Relaxed structures: P63/mmc Ru(0001) on P63/mcm Hf5Si3(0001)

9 cells of Ru(0001) on 1 of Hf5Si3(0001), with [2-1-10] along [11-20]; the film is strained by −3.1% and −3.1% in the plane and +1.6% along its normal. The learned potential PET-MAD placed the film on the substrate, for up to three pairs of terminations. DFT then relaxed up to 6 Å on each side of the interface, with the rest of the substrate held and the rest of the film rigid, and the same atoms of each slab alone.

The strained slab of P63/mmc Ru(0001) alone (Ru54), relaxed in r2SCAN+rVV10:
54
Lattice="7.8458 0 0 -3.9229 6.7946 0 0 0 24" pbc="T T F"
Ru -0.003 1.512 6.645
Ru 2.613 1.512 6.645
Ru 5.228 1.512 6.645
Ru -1.31 3.777 6.645
Ru 1.305 3.777 6.645
Ru 3.92 3.777 6.645
Ru -2.618 6.042 6.645
Ru -0.003 6.042 6.645
Ru 2.613 6.042 6.645
Ru 0.001 0 8.733
Ru 2.616 0 8.733
Ru 5.231 0 8.733
Ru -1.307 2.265 8.733
Ru 1.308 2.265 8.733
Ru 3.924 2.265 8.733
Ru -2.615 4.53 8.733
Ru 0.001 4.53 8.732
Ru 2.616 4.53 8.733
Ru 0.001 1.51 10.891
Ru 2.617 1.51 10.891
Ru 5.232 1.51 10.891
Ru -1.306 3.774 10.891
Ru 1.309 3.774 10.891
Ru 3.924 3.774 10.891
Ru -2.614 6.039 10.891
Ru 0.001 6.039 10.891
Ru 2.617 6.039 10.891
Ru -1.305 2.264 13.076
Ru 1.31 2.264 13.076
Ru 3.926 2.264 13.076
Ru -2.613 4.528 13.076
Ru 0.003 4.528 13.076
Ru 2.618 4.528 13.076
Ru -3.92 6.793 13.076
Ru -1.305 6.793 13.076
Ru 1.31 6.793 13.076
Ru 0.004 1.51 15.248
Ru 2.619 1.51 15.248
Ru 5.234 1.51 15.248
Ru -1.304 3.775 15.248
Ru 1.311 3.775 15.248
Ru 3.927 3.775 15.248
Ru -2.612 6.04 15.248
Ru 0.004 6.04 15.248
Ru 2.619 6.04 15.248
Ru -1.303 2.263 17.343
Ru 1.312 2.263 17.343
Ru 3.927 2.263 17.343
Ru -2.611 4.528 17.343
Ru 0.004 4.528 17.343
Ru 2.62 4.528 17.343
Ru -3.918 6.793 17.343
Ru -1.303 6.793 17.343
Ru 1.312 6.793 17.343

The interface (Hf25Ru54Si15), relaxed in r2SCAN+rVV10:
94
Lattice="7.8458 0 0 -3.9229 6.7946 0 0 0 38.4" pbc="T T F"
Si 3.053 0.001 6.801
Si -1.523 2.64 6.798
Si 2.4 4.156 6.8
Hf 5.935 0.001 6.871
Hf 0.961 1.66 6.867
Hf -2.965 5.14 6.869
Hf 3.923 2.266 7.921
Hf -0.003 4.529 7.92
Si 4.772 0 9.435
Si 1.536 2.66 9.435
Si -2.386 4.133 9.437
Hf 1.981 0.001 9.489
Hf 6.853 1.718 9.49
Hf 2.929 5.074 9.49
Hf 3.923 2.264 10.794
Hf -0.001 4.529 10.793
Si 3.064 0 12.18
Hf 5.865 0 12.18
Hf 0.991 1.716 12.18
Si -1.532 2.654 12.18
Si 2.391 4.141 12.18
Hf -2.932 5.079 12.18
Hf 3.923 2.265 13.544
Hf 0 4.53 13.544
Si 4.78 -0.001 14.912
Hf 6.867 1.693 14.919
Si 1.533 2.654 14.914
Si -2.39 4.139 14.912
Hf 2.944 5.099 14.917
Hf -1.967 6.793 14.919
Hf 3.925 2.263 16.253
Hf -0.001 4.529 16.255
Si -1.554 2.697 17.576
Si 2.365 4.096 17.572
Si -0.808 6.792 17.574
Hf 0.94 1.627 17.918
Hf -2.98 5.165 17.917
Hf 2.041 6.793 17.916
Hf 3.925 2.263 18.885
Hf 0.002 4.529 18.893
Ru 2.574 0.04 20.009
Ru 6.528 2.21 20.01
Ru 2.669 4.543 20.007
Ru 7.844 0 20.616
Ru 1.316 2.331 20.771
Ru -2.564 4.489 20.767
Ru 1.248 6.767 20.768
Ru 3.923 2.26 21.198
Ru -0.006 4.53 21.21
Ru 1.329 0.713 22.773
Ru 6.563 0.79 22.783
Ru 3.88 5.285 22.779
Ru 3.936 0.697 23.077
Ru 0.017 2.931 23.069
Ru 2.559 3.038 23.07
Ru 5.274 3.056 23.074
Ru -1.391 5.315 23.072
Ru 1.376 5.338 23.067
Ru 3.923 6.794 25.107
Ru 2.597 0.008 25.158
Ru 5.246 0.005 25.173
Ru 1.308 2.248 25.175
Ru 6.54 2.242 25.155
Ru 3.923 2.263 25.165
Ru 0 4.529 25.173
Ru 2.632 4.538 25.156
Ru 5.216 4.537 25.174
Ru 1.308 0.753 27.328
Ru 3.923 0.753 27.328
Ru 6.539 0.753 27.328
Ru 0 3.018 27.328
Ru 2.616 3.018 27.328
Ru 5.231 3.018 27.328
Ru -1.307 5.283 27.328
Ru 1.308 5.283 27.328
Ru 3.923 5.283 27.328
Ru 0.001 -0.001 29.5
Ru 2.617 -0.001 29.5
Ru 5.232 -0.001 29.5
Ru -1.306 2.264 29.5
Ru 1.309 2.264 29.5
Ru 3.924 2.264 29.5
Ru -2.614 4.529 29.5
Ru 0.001 4.529 29.5
Ru 2.617 4.529 29.5
Ru 1.31 0.753 31.596
Ru 3.925 0.753 31.596
Ru 6.54 0.753 31.596
Ru 0.002 3.017 31.596
Ru 2.617 3.017 31.596
Ru 5.233 3.017 31.596
Ru -1.305 5.282 31.596
Ru 1.31 5.282 31.596
Ru 3.925 5.282 31.596

The interface (Hf25Ru54Si15), relaxed in r2SCAN+rVV10:
94
Lattice="7.8458 0 0 -3.9229 6.7946 0 0 0 40.32" pbc="T T F"
Hf 3.921 2.276 7.244
Si 3.115 0.045 8.54
Si 6.253 2.673 8.545
Si 2.405 4.081 8.551
Hf 5.927 0.002 8.74
Hf 0.963 1.666 8.738
Hf -2.965 5.138 8.739
Hf -0.004 4.531 9.75
Hf 3.924 2.264 9.957
Hf 1.989 0.004 11.307
Hf 6.845 1.721 11.307
Si 1.515 2.664 11.301
Si -2.373 4.148 11.302
Hf 2.929 5.066 11.306
Si 0.856 6.774 11.302
Hf -0.002 4.529 12.647
Hf 3.922 2.263 12.667
Si 3.064 0 14.032
Hf 5.865 0 14.032
Hf 0.991 1.716 14.032
Si -1.532 2.654 14.032
Si 2.391 4.141 14.032
Hf -2.932 5.079 14.032
Hf 3.926 2.263 15.376
Hf 0.001 4.53 15.427
Hf 1.956 0.001 16.777
Hf -0.975 1.689 16.779
Si 1.521 2.671 16.77
Si -2.364 4.143 16.773
Hf 2.951 5.1 16.781
Si 0.852 6.771 16.777
Hf 3.927 2.267 18.044
Hf 0.007 4.524 18.286
Si -1.55 2.707 19.399
Si 2.358 4.087 19.41
Si -0.79 6.786 19.392
Hf 0.926 1.665 19.657
Hf -2.928 5.159 19.658
Hf 2.022 6.753 19.657
Hf 3.932 2.259 20.586
Ru -1.245 2.208 21.753
Ru 2.66 4.588 21.765
Ru -1.351 6.773 21.753
Ru 5.194 0.022 22.35
Ru 1.38 2.296 22.345
Ru 0.022 4.525 22.296
Ru 5.26 4.461 22.347
Ru -3.901 6.791 22.256
Ru 3.945 2.26 22.836
Ru 1.339 0.741 24.393
Ru 6.57 0.761 24.396
Ru -0.001 3.012 24.404
Ru -1.274 5.304 24.404
Ru 1.347 5.261 24.399
Ru 3.936 5.28 24.396
Ru 3.967 0.667 24.631
Ru 2.555 3.045 24.625
Ru 5.319 3.072 24.627
Ru -1.264 2.247 26.644
Ru 0.024 4.527 26.634
Ru 2.642 4.548 26.645
Ru -3.899 6.791 26.614
Ru -1.303 6.782 26.645
Ru 1.312 2.25 26.66
Ru 3.947 2.262 26.681
Ru -2.592 4.55 26.661
Ru 1.353 6.781 26.663
Ru 1.333 0.751 28.821
Ru 3.948 0.751 28.821
Ru 6.564 0.751 28.821
Ru 0.025 3.016 28.821
Ru 2.641 3.016 28.821
Ru 5.256 3.016 28.821
Ru -1.282 5.281 28.821
Ru 1.333 5.281 28.821
Ru 3.948 5.281 28.821
Ru -1.281 2.263 30.993
Ru 1.334 2.263 30.993
Ru 3.949 2.263 30.993
Ru -2.589 4.528 30.993
Ru 0.027 4.528 30.993
Ru 2.642 4.528 30.993
Ru -3.896 6.793 30.993
Ru -1.281 6.793 30.993
Ru 1.334 6.793 30.993
Ru 1.335 0.751 33.088
Ru 3.95 0.751 33.088
Ru 6.566 0.751 33.088
Ru 0.027 3.016 33.088
Ru 2.643 3.016 33.088
Ru 5.258 3.016 33.088
Ru -1.28 5.281 33.088
Ru 1.335 5.281 33.088
Ru 3.95 5.281 33.088
